Relaxed structures: Pnma Ni2Ge(100) on Pnma ZrPtGe(001)

2 cells of Ni2Ge(100) on 2 of ZrPtGe(001), with [011] along [1-10]; the film is strained by +2.9% and −4.8% in the plane and +0.9% along its normal. The learned potential PET-MAD placed the film on the substrate, for up to three pairs of terminations. DFT then relaxed up to 6 Å on each side of the interface, with the rest of the substrate held and the rest of the film rigid, and the same atoms of each slab alone.

The interface (32 Ge, 40 Ni, 12 Pt and 12 Zr atoms), relaxed in r2SCAN+rVV10:
96
Lattice="3.9774 6.6766 0 -3.9774 6.6766 0 0 0 38.4" pbc="T T F"
Ge 0.989 1.685 7.463
Pt -2.983 5.768 7.46
Pt 0.994 5.768 7.46
Ge 0.989 8.362 7.463
Zr -0.999 3.507 8.122
Zr -0.999 10.183 8.122
Zr -0.999 6.96 9.016
Zr 2.979 6.96 9.016
Ge 0.992 4.923 9.718
Ge 0.992 11.599 9.718
Pt 0.994 2.353 10.047
Pt 0.994 9.03 10.047
Pt -0.994 4.282 11.052
Pt -0.994 10.959 11.052
Ge -0.995 1.703 11.473
Ge -0.995 8.379 11.473
Zr -2.984 6.505 11.955
Zr 0.993 6.505 11.955
Zr 0.993 3.165 12.989
Zr 0.995 9.838 12.992
Ge -1.008 5.055 13.455
Ge 2.994 5.053 13.46
Pt -0.997 7.626 13.892
Pt 2.984 7.63 13.902
Pt 0.995 5.683 14.928
Pt -2.987 5.678 14.992
Ge -2.977 8.276 15.258
Ge 0.988 8.254 15.259
Zr -1.029 3.509 15.768
Zr -0.954 10.184 15.779
Zr -0.992 6.862 16.936
Zr 2.992 6.898 16.918
Ge 0.984 4.869 17.302
Ge 1.02 11.594 17.446
Pt 0.962 2.389 17.578
Pt 1.076 8.922 17.629
Ni -0.967 10.914 18.551
Ni -0.979 4.188 18.662
Ni -3.036 6.893 18.876
Ge -1.089 8.461 19.333
Ge -0.949 1.765 19.579
Ge 1.268 5.383 19.778
Ni 0.879 9.565 19.971
Ni 1.018 3.039 20.097
Ni -0.866 6.264 20.205
Ge -2.984 5.158 20.309
Ni 1.312 7.41 21.029
Ni -0.971 10.817 21.147
Ni -1.206 3.829 21.317
Ni -3.406 7.363 21.298
Ni -1.117 8.358 21.738
Ni 0.807 5.135 22.096
Ge 0.826 9.46 22.343
Ge 0.867 2.833 22.439
Ge 2.829 6.193 22.371
Ge -1.185 6.204 22.571
Ni 2.851 8.439 22.924
Ni 0.829 11.738 22.856
Ni 0.698 7.278 23.597
Ni -1.302 10.552 23.591
Ni -2.775 7.507 23.845
Ni -0.792 4.156 23.874
Ni 3.067 6.325 24.691
Ni 1.079 9.663 24.691
Ge 1.066 5.231 24.862
Ge -0.922 8.569 24.862
Ge -0.922 1.892 25.22
Ge -2.91 5.231 25.22
Ni 1.079 2.988 25.391
Ni -0.91 6.326 25.391
Ni 1.161 7.491 26.141
Ni -0.828 10.83 26.141
Ni -1.262 3.932 26.466
Ni -3.25 7.27 26.466
Ni 0.819 5.102 27.176
Ni -1.17 8.44 27.176
Ge 2.811 6.193 27.461
Ge 0.822 9.532 27.461
Ge 0.849 2.88 27.786
Ge -1.139 6.218 27.786
Ni 2.841 8.459 28.024
Ni 0.853 11.797 28.024
Ni 0.774 7.292 28.602
Ni -1.215 10.63 28.602
Ni -0.877 4.15 29.042
Ni -2.866 7.488 29.042
Ni 2.965 6.375 29.77
Ni 0.977 9.714 29.77
Ni 1.027 3.015 30.176
Ni -0.962 6.353 30.176
Ge -0.965 1.972 30.449
Ge -2.954 5.311 30.449
Ge 1.007 5.256 30.579
Ge -0.982 8.594 30.579
Ni 1.076 7.547 30.966
Ni -0.913 10.885 30.966

The strained slab of Pnma Ni2Ge(100) alone (20 Ge and 40 Ni atoms), relaxed in r2SCAN+rVV10:
60
Lattice="3.9774 6.6766 0 -3.9774 6.6766 0 0 0 25.6" pbc="T T F"
Ni -0.853 4.195 6.829
Ni -2.843 7.535 6.829
Ge -0.937 1.897 7.177
Ge -2.924 5.236 7.169
Ge 1.071 5.296 7.366
Ge -0.917 8.635 7.364
Ni 3.071 6.334 7.648
Ni 1.08 9.675 7.648
Ni 1.026 3.013 8.05
Ni -0.964 6.351 8.048
Ni 1.156 7.461 8.771
Ni -0.834 10.799 8.772
Ni -1.201 3.913 9.219
Ni -3.19 7.254 9.219
Ni 0.875 5.096 9.776
Ni -1.113 8.434 9.775
Ge 2.864 6.189 10.042
Ge 0.875 9.527 10.042
Ge 0.829 2.821 10.343
Ge -1.16 6.16 10.34
Ni 2.828 8.409 10.674
Ni 0.839 11.747 10.674
Ni 0.72 7.229 11.343
Ni -1.268 10.567 11.343
Ni -0.78 4.14 11.688
Ni -2.768 7.477 11.688
Ni 3.081 6.308 12.451
Ni 1.092 9.647 12.451
Ge 1.08 5.214 12.623
Ge -0.909 8.552 12.623
Ge -0.908 1.876 12.981
Ge -2.897 5.214 12.981
Ni 1.093 2.971 13.151
Ni -0.896 6.309 13.151
Ni 1.174 7.475 13.902
Ni -0.815 10.813 13.902
Ni -1.248 3.915 14.227
Ni -3.237 7.253 14.227
Ni 0.832 5.085 14.936
Ni -1.157 8.423 14.936
Ge 2.825 6.177 15.222
Ge 0.836 9.515 15.222
Ge 0.863 2.863 15.546
Ge -1.126 6.201 15.546
Ni 2.855 8.442 15.785
Ni 0.866 11.78 15.785
Ni 0.787 7.275 16.363
Ni -1.201 10.613 16.363
Ni -0.864 4.133 16.803
Ni -2.853 7.471 16.803
Ni 2.979 6.359 17.53
Ni 0.99 9.697 17.53
Ni 1.04 2.998 17.937
Ni -0.948 6.336 17.937
Ge -0.952 1.956 18.209
Ge -2.941 5.294 18.209
Ge 1.02 5.239 18.339
Ge -0.968 8.578 18.339
Ni 1.089 7.53 18.726
Ni -0.899 10.869 18.726

The interface (32 Ge, 40 Ni, 12 Pt and 12 Zr atoms), relaxed in r2SCAN+rVV10:
96
Lattice="3.9774 6.6766 0 -3.9774 6.6766 0 0 0 38.4" pbc="T T F"
Ge -2.985 8.29 7.271
Ge 0.993 8.29 7.271
Zr -1 3.359 7.923
Zr -1 10.036 7.923
Zr -0.997 6.937 8.712
Zr 2.98 6.937 8.712
Ge -2.986 5.024 9.006
Ge 0.991 5.024 9.006
Pt 0.995 2.379 9.787
Pt 0.995 9.056 9.787
Pt -0.994 4.326 10.643
Pt -0.994 11.002 10.643
Ge -0.994 1.68 11.113
Ge -0.994 8.357 11.113
Zr -2.984 6.441 11.517
Zr 0.993 6.441 11.517
Zr 0.994 3.157 12.603
Zr 0.994 9.834 12.603
Ge -0.995 5.071 13.069
Ge 2.984 5.075 13.069
Pt -0.989 7.632 13.502
Pt 2.988 7.63 13.508
Pt -2.98 5.717 14.538
Pt 0.994 5.708 14.549
Ge 1.002 8.23 14.911
Ge -2.978 8.251 14.911
Zr -1.017 3.484 15.329
Zr -0.966 10.134 15.311
Zr 2.985 6.956 16.737
Ge 1.006 4.906 16.84
Zr -0.963 7.047 16.848
Ge -2.974 5.042 16.891
Pt 0.993 2.345 17.262
Pt 1.042 8.988 17.281
Pt -0.925 10.848 17.99
Pt -1.037 4.307 18.051
Ni -0.931 1.903 18.978
Ni 1.067 5.341 19.129
Ge -2.947 7.252 19.086
Ge 0.951 7.604 19.506
Ni 1.064 9.925 19.699
Ni 1.146 2.849 20.018
Ni -1.013 6.397 19.992
Ni 3.04 6.464 20.185
Ge -0.993 10.853 20.383
Ge -0.781 4.116 20.499
Ni -0.583 8.599 21.234
Ni -2.878 5.106 21.34
Ni -1.166 2.013 21.493
Ni -2.905 7.538 21.48
Ni 0.982 5.374 21.611
Ge -1.031 6.515 22.472
Ge 1.004 2.963 22.569
Ge 3.121 6.519 22.589
Ge 1.036 9.722 22.55
Ni -0.965 10.864 22.66
Ni -0.943 4.217 23.015
Ni 1.049 7.475 23.108
Ni -3.041 5.422 23.818
Ni -1.132 8.643 23.795
Ni -0.613 1.808 24.04
Ni 1.289 5.119 24.127
Ni -0.754 6.309 24.889
Ni 1.235 9.647 24.889
Ge -2.755 7.403 25.06
Ge -0.766 10.741 25.06
Ge -0.765 4.065 25.418
Ge 1.223 7.403 25.418
Ni 1.235 2.97 25.589
Ni 3.224 6.308 25.589
Ni -2.661 5.142 26.339
Ni -0.672 8.481 26.339
Ni -1.105 2.026 26.665
Ni 0.883 5.364 26.665
Ni -3.002 7.532 27.374
Ni -1.014 10.87 27.374
Ge -1.01 6.44 27.66
Ge 0.979 9.779 27.66
Ge 1.006 3.078 27.984
Ge 2.994 6.416 27.984
Ni -0.98 4.175 28.222
Ni 1.009 7.513 28.222
Ni -3.047 5.342 28.8
Ni -1.058 8.68 28.8
Ni -0.721 1.808 29.241
Ni 1.268 5.146 29.241
Ni -0.856 6.258 29.968
Ni 1.133 9.597 29.968
Ni 1.183 2.942 30.374
Ni 3.172 6.281 30.374
Ge -0.809 3.985 30.647
Ge 1.18 7.323 30.647
Ge -2.814 7.378 30.777
Ge -0.826 10.716 30.777
Ni -2.745 5.087 31.164
Ni -0.757 8.425 31.164

The interface (32 Ge, 40 Ni, 12 Pt and 12 Zr atoms), relaxed in r2SCAN+rVV10:
96
Lattice="3.9774 6.6766 0 -3.9774 6.6766 0 0 0 38.4" pbc="T T F"
Pt -0.994 7.341 7.337
Pt 2.984 7.341 7.337
Ge 0.994 1.848 7.943
Ge 0.994 8.525 7.943
Pt -2.982 5.584 8.14
Pt 0.995 5.584 8.14
Zr -0.993 3.595 8.724
Zr -0.993 10.271 8.724
Zr -0.996 6.786 9.877
Zr 2.981 6.786 9.877
Ge 0.995 4.817 10.447
Ge 0.995 11.493 10.447
Pt 0.998 2.219 10.582
Pt 0.998 8.895 10.582
Pt -0.992 4.268 11.779
Pt -0.992 10.945 11.779
Ge -0.993 1.726 12.166
Ge -0.993 8.402 12.166
Zr -2.98 6.499 12.659
Zr 0.997 6.494 12.667
Zr 0.995 3.097 13.715
Zr 0.992 9.757 13.73
Ge -1.002 4.999 14.162
Ge -0.985 11.673 14.195
Pt -0.976 7.646 14.604
Pt 2.972 7.609 14.579
Pt -2.963 5.737 15.534
Pt 0.976 5.674 15.53
Ge 0.962 1.616 16.099
Ge 1.039 8.242 16.178
Zr -1.011 3.485 16.484
Zr -0.943 10.111 16.548
Zr 3.006 6.736 17.491
Zr -1.008 6.924 17.501
Ge 1.063 4.708 17.86
Ge 1.009 11.428 17.855
Ni 0.731 2.273 18.411
Ni -0.919 4.897 19.099
Ge -0.993 9.226 19.372
Ge 1.17 6.284 19.822
Ge -2.85 6.199 19.997
Ni 3.17 7.333 19.968
Ge -0.952 2.862 20.138
Ni 0.844 10.506 20.062
Ni 1.176 3.926 20.306
Ni -0.829 7.18 20.399
Ni -0.832 11.911 21.235
Ni 1.241 8.371 21.251
Ni 0.874 1.559 21.484
Ni -1.222 4.901 21.557
Ni -0.993 9.458 21.733
Ni 0.912 6.06 22.239
Ge 2.927 7.197 22.507
Ge 0.879 10.517 22.489
Ge 1.006 3.799 22.648
Ge -1.048 7.265 22.734
Ni -1.031 2.775 23.001
Ni -3.021 6.111 23.035
Ni 2.817 4.886 23.736
Ni 0.834 8.266 23.755
Ni -0.68 5.151 24.022
Ni -2.666 8.522 24.023
Ni 3.188 7.326 24.835
Ni 1.199 10.664 24.835
Ge 1.187 6.231 25.006
Ge -0.802 9.57 25.006
Ge -0.801 2.893 25.364
Ge -2.79 6.231 25.364
Ni 1.2 3.988 25.535
Ni -0.789 7.327 25.535
Ni 1.281 8.492 26.285
Ni -0.708 11.83 26.285
Ni 0.848 1.594 26.61
Ni -1.141 4.932 26.61
Ni 0.939 6.103 27.32
Ni -1.05 9.441 27.32
Ge 2.932 7.194 27.605
Ge 0.943 10.532 27.605
Ge 0.97 3.88 27.93
Ge -1.019 7.219 27.93
Ni -1.015 2.783 28.168
Ni -3.004 6.121 28.168
Ni 2.883 4.954 28.746
Ni 0.894 8.293 28.746
Ni -0.757 5.15 29.186
Ni -2.745 8.489 29.186
Ni 3.086 7.376 29.913
Ni 1.097 10.714 29.913
Ni 1.147 4.015 30.32
Ni -0.841 7.354 30.32
Ge -0.845 2.973 30.593
Ge -2.833 6.311 30.593
Ge 1.127 6.257 30.723
Ge -0.861 9.595 30.723
Ni 1.196 8.548 31.11
Ni -0.792 11.886 31.11
